Relaxed surfaces of NaPdSn (Pnma)

Miller indices refer to the conventional cell with roughly a = 8.0 Å, b = 4.7 Å, c = 7.0 Å. A slab's termination, or an adsorbate's site, needn't be the most stable one. Unless it was free, the lattice is the bulk crystal's, which may come from another functional.

A (101) slab (8 Na, 8 Pd and 8 Sn atoms), relaxed in RPBE:
24
Lattice="4.7881 0 0 0 10.8863 0 0 0 24.149" pbc="T T F"
Na 3.591 8.812 7.445
Na 1.197 2.861 7.65
Sn 3.591 5.507 7.796
Pd 1.197 10.634 8.651
Sn 3.591 0.965 8.873
Pd 1.197 5.738 9.047
Pd 3.591 3.572 9.657
Sn 1.197 8.295 9.917
Pd 3.591 9.561 10.424
Sn 1.197 3.915 11.01
Na 3.591 6.359 11.044
Na 1.197 0.479 11.475
Na 3.591 2.342 12.674
Na 1.197 7.349 13.105
Sn 3.591 9.793 13.139
Pd 1.197 4.146 13.725
Sn 3.591 5.413 14.232
Pd 1.197 10.136 14.492
Pd 3.591 7.97 15.102
Sn 1.197 1.856 15.276
Pd 3.591 3.073 15.498
Sn 1.197 8.2 16.353
Na 3.591 10.846 16.499
Na 1.197 4.895 16.704

A (101) slab with O added as an adsorbate (16 Na, 1 O, 16 Pd and 16 Sn atoms), relaxed in RPBE with the first 30 atoms held:
49
Lattice="9.5763 0 0 0 10.8863 0 0 0 24.149" pbc="T T F"
Na 3.591 8.812 6.195
Na 8.379 8.812 6.195
Na 1.197 2.861 6.4
Na 5.985 2.861 6.4
Sn 3.591 5.507 6.546
Sn 8.379 5.507 6.546
Pd 1.197 10.634 7.401
Pd 5.985 10.634 7.401
Sn 3.591 0.965 7.623
Sn 8.379 0.965 7.623
Pd 1.197 5.738 7.797
Pd 5.985 5.738 7.797
Pd 3.591 3.572 8.407
Pd 8.379 3.572 8.407
Sn 1.197 8.295 8.667
Sn 5.985 8.295 8.667
Pd 3.591 9.561 9.174
Pd 8.379 9.561 9.174
Sn 1.197 3.915 9.76
Sn 5.985 3.915 9.76
Na 3.591 6.359 9.794
Na 8.379 6.359 9.794
Na 1.197 0.479 10.225
Na 5.985 0.479 10.225
Na 3.591 2.342 11.424
Na 8.379 2.342 11.424
Na 1.197 7.349 11.855
Na 5.985 7.349 11.855
Sn 3.591 9.793 11.889
Sn 8.379 9.793 11.889
Pd 1.197 4.212 12.449
Pd 5.985 4.089 12.491
Sn 3.615 5.391 13.006
Sn 8.355 5.391 13.006
Pd 1.197 10.162 13.102
Pd 5.985 10.149 13.227
Pd 3.637 7.96 13.85
Pd 8.333 7.96 13.85
Sn 1.197 1.899 13.911
Sn 5.985 1.801 14.123
Pd 3.602 3.052 14.248
Pd 8.368 3.052 14.248
Sn 1.197 8.225 15.128
Sn 5.985 8.28 15.128
Na 1.197 4.896 15.442
Na 5.985 4.933 15.447
Na 3.197 10.828 15.649
Na 8.773 10.828 15.649
O 1.197 9.842 16.278

A (101) slab with O added as an adsorbate (16 Na, 1 O, 16 Pd and 16 Sn atoms), relaxed in RPBE with the first 30 atoms held:
49
Lattice="9.5763 0 0 0 10.8863 0 0 0 24.149" pbc="T T F"
Na 3.591 8.812 6.195
Na 8.379 8.812 6.195
Na 1.197 2.861 6.4
Na 5.985 2.861 6.4
Sn 3.591 5.507 6.546
Sn 8.379 5.507 6.546
Pd 1.197 10.634 7.401
Pd 5.985 10.634 7.401
Sn 3.591 0.965 7.623
Sn 8.379 0.965 7.623
Pd 1.197 5.738 7.797
Pd 5.985 5.738 7.797
Pd 3.591 3.572 8.407
Pd 8.379 3.572 8.407
Sn 1.197 8.295 8.667
Sn 5.985 8.295 8.667
Pd 3.591 9.561 9.174
Pd 8.379 9.561 9.174
Sn 1.197 3.915 9.76
Sn 5.985 3.915 9.76
Na 3.591 6.359 9.794
Na 8.379 6.359 9.794
Na 1.197 0.479 10.225
Na 5.985 0.479 10.225
Na 3.591 2.342 11.424
Na 8.379 2.342 11.424
Na 1.197 7.349 11.855
Na 5.985 7.349 11.855
Sn 3.591 9.793 11.889
Sn 8.379 9.793 11.889
Pd 1.18 4.135 12.496
Pd 6.016 4.148 12.485
Sn 3.556 5.423 13.012
Sn 8.381 5.422 13.013
Pd 6.006 10.121 13.241
Pd 1.181 9.995 13.282
Sn 1.272 1.741 13.898
Pd 3.633 7.986 13.854
Pd 8.398 7.986 13.86
Sn 5.867 1.824 13.952
Pd 3.556 3.084 14.228
Pd 8.172 3.103 14.262
Sn 1.232 7.975 15.086
Sn 6.02 8.209 15.119
Na 3.605 10.761 15.3
Na 8.458 0.067 15.4
Na 5.881 4.914 15.441
O 0.036 2.11 15.542
Na 0.993 4.325 15.718

A (101) slab with CO added as an adsorbate (1 C, 16 Na, 1 O, 16 Pd and 16 Sn atoms), relaxed in RPBE with the first 30 atoms held:
50
Lattice="9.5763 0 0 0 10.8863 0 0 0 24.149" pbc="T T F"
Na 3.591 8.812 6.195
Na 8.379 8.812 6.195
Na 1.197 2.861 6.4
Na 5.985 2.861 6.4
Sn 3.591 5.507 6.546
Sn 8.379 5.507 6.546
Pd 1.197 10.634 7.401
Pd 5.985 10.634 7.401
Sn 3.591 0.965 7.623
Sn 8.379 0.965 7.623
Pd 1.197 5.738 7.797
Pd 5.985 5.738 7.797
Pd 3.591 3.572 8.407
Pd 8.379 3.572 8.407
Sn 1.197 8.295 8.667
Sn 5.985 8.295 8.667
Pd 3.591 9.561 9.174
Pd 8.379 9.561 9.174
Sn 1.197 3.915 9.76
Sn 5.985 3.915 9.76
Na 3.591 6.359 9.794
Na 8.379 6.359 9.794
Na 1.197 0.479 10.225
Na 5.985 0.479 10.225
Na 3.591 2.342 11.424
Na 8.379 2.342 11.424
Na 1.197 7.349 11.855
Na 5.985 7.349 11.855
Sn 3.591 9.793 11.889
Sn 8.379 9.793 11.889
Pd 1.24 4.155 12.47
Pd 5.942 4.155 12.47
Sn 3.591 5.441 13.049
Sn 8.379 5.393 12.964
Pd 1.198 10.121 13.215
Pd 5.984 10.121 13.215
Sn 1.206 1.842 13.908
Sn 5.977 1.842 13.909
Pd 3.591 8.013 13.862
Pd 8.379 7.954 13.858
Pd 8.379 3.045 14.202
Pd 3.591 3.171 14.59
Sn 1.198 8.22 15.101
Sn 5.984 8.22 15.101
Na 3.591 10.856 15.243
Na 8.379 10.863 15.231
Na 1.109 4.933 15.464
Na 6.073 4.933 15.464
C 3.591 3.271 16.502
O 3.59 3.123 17.667

A (101) slab (16 Na, 16 Pd and 16 Sn atoms), relaxed in RPBE with the first 30 atoms held:
48
Lattice="9.5763 0 0 0 10.8863 0 0 0 24.149" pbc="T T F"
Na 3.591 8.812 6.195
Na 8.379 8.812 6.195
Na 1.197 2.861 6.4
Na 5.985 2.861 6.4
Sn 3.591 5.507 6.546
Sn 8.379 5.507 6.546
Pd 1.197 10.634 7.401
Pd 5.985 10.634 7.401
Sn 3.591 0.965 7.623
Sn 8.379 0.965 7.623
Pd 1.197 5.738 7.797
Pd 5.985 5.738 7.797
Pd 3.591 3.572 8.407
Pd 8.379 3.572 8.407
Sn 1.197 8.295 8.667
Sn 5.985 8.295 8.667
Pd 3.591 9.561 9.174
Pd 8.379 9.561 9.174
Sn 1.197 3.915 9.76
Sn 5.985 3.915 9.76
Na 3.591 6.359 9.794
Na 8.379 6.359 9.794
Na 1.197 0.479 10.225
Na 5.985 0.479 10.225
Na 3.591 2.342 11.424
Na 8.379 2.342 11.424
Na 1.197 7.349 11.855
Na 5.985 7.349 11.855
Sn 3.591 9.793 11.889
Sn 8.379 9.793 11.889
Pd 1.189 4.145 12.475
Pd 5.993 4.145 12.475
Sn 3.591 5.405 12.994
Sn 8.379 5.423 13.007
Pd 1.198 10.144 13.24
Pd 5.984 10.144 13.24
Pd 3.591 7.971 13.854
Pd 8.379 7.989 13.861
Sn 1.196 1.865 14.038
Sn 5.986 1.865 14.038
Pd 3.591 3.079 14.26
Pd 8.379 3.08 14.257
Sn 1.198 8.213 15.098
Sn 5.984 8.213 15.098
Na 3.591 10.861 15.258
Na 8.379 10.853 15.266
Na 1.206 4.895 15.473
Na 5.976 4.895 15.473
